Relaxed crystal structures

Zr2CdC (P63/mmc), relaxed in r2SCAN+rVV10:
{"group": "P6_3/mmc", "cell": {"a": 3.324, "c": 15.195}, "sites": [["Zr", "4f", "1/3", "2/3", 0.0826], ["Cd", "2d", "1/3", "2/3", 0.75], ["C", "2a", 0, 0, 0]]}

Ta2CdC (P63/mmc), relaxed in r2SCAN+rVV10:
{"group": "P6_3/mmc", "cell": {"a": 3.116, "c": 14.564}, "sites": [["Ta", "4f", "1/3", "2/3", 0.0826], ["Cd", "2d", "1/3", "2/3", 0.75], ["C", "2a", 0, 0, 0]]}

Hf4HgC3Bi2 (P-3m1), relaxed in r2SCAN+rVV10:
{"group": "P-3m1", "cell": {"a": 3.331, "c": 19.318}, "sites": [["C", "1a", 0, 0, 0], ["Hf", "2d", "1/3", "2/3", 0.0663], ["C", "2d", "2/3", "1/3", 0.1402], ["Hf", "2c", 0, 0, 0.1991], ["Bi", "2d", "1/3", "2/3", 0.3286], ["Hg", "1b", 0, 0, 0.5]]}

CaHf4C3Bi2 (P-3m1), relaxed in r2SCAN+rVV10:
{"group": "P-3m1", "cell": {"a": 3.387, "c": 17.807}, "sites": [["C", "1a", 0, 0, 0], ["Hf", "2d", "1/3", "2/3", 0.0708], ["C", "2d", "2/3", "1/3", 0.1512], ["Hf", "2c", 0, 0, 0.2125], ["Bi", "2d", "1/3", "2/3", 0.349], ["Ca", "1b", 0, 0, 0.5]]}

La2C2Te (C2/m), relaxed in r2SCAN+rVV10:
{"group": "C2/m", "cell": {"a": 7.677, "b": 4.155, "c": 7.969, "beta": 112.79}, "sites": [["La", "4i", 0.7158, 0, 0.2037], ["C", "4i", 0.9409, 0, 0.0415], ["Te", "2d", 0, 0.5, 0.5]]}

Ac2C2Te (C2/m), relaxed in r2SCAN+rVV10:
{"group": "C2/m", "cell": {"a": 7.93, "b": 4.293, "c": 8.238, "beta": 112.61}, "sites": [["Ac", "4i", 0.717, 0, 0.2059], ["C", "4i", 0.9426, 0, 0.0403], ["Te", "2d", 0, 0.5, 0.5]]}

La2C2Te (P21/c), relaxed in r2SCAN+rVV10:
{"group": "P2_1/c", "cell": {"a": 7.671, "b": 4.601, "c": 7.114, "beta": 107.46}, "sites": [["La", "4e", 0.2035, 0.5259, 0.2519], ["C", "4e", 0.0326, 0.1247, 0.0396], ["Te", "2d", 0.5, 0.5, 0]]}

La2C2Te (Cmcm), relaxed in r2SCAN+rVV10:
{"group": "Cmcm", "cell": {"a": 4.159, "b": 7.643, "c": 14.811}, "sites": [["La", "8f", 0, 0.3675, 0.1007], ["C", "8f", 0, 0.0759, 0.0209], ["Te", "4c", 0, 0.7012, 0.25]]}
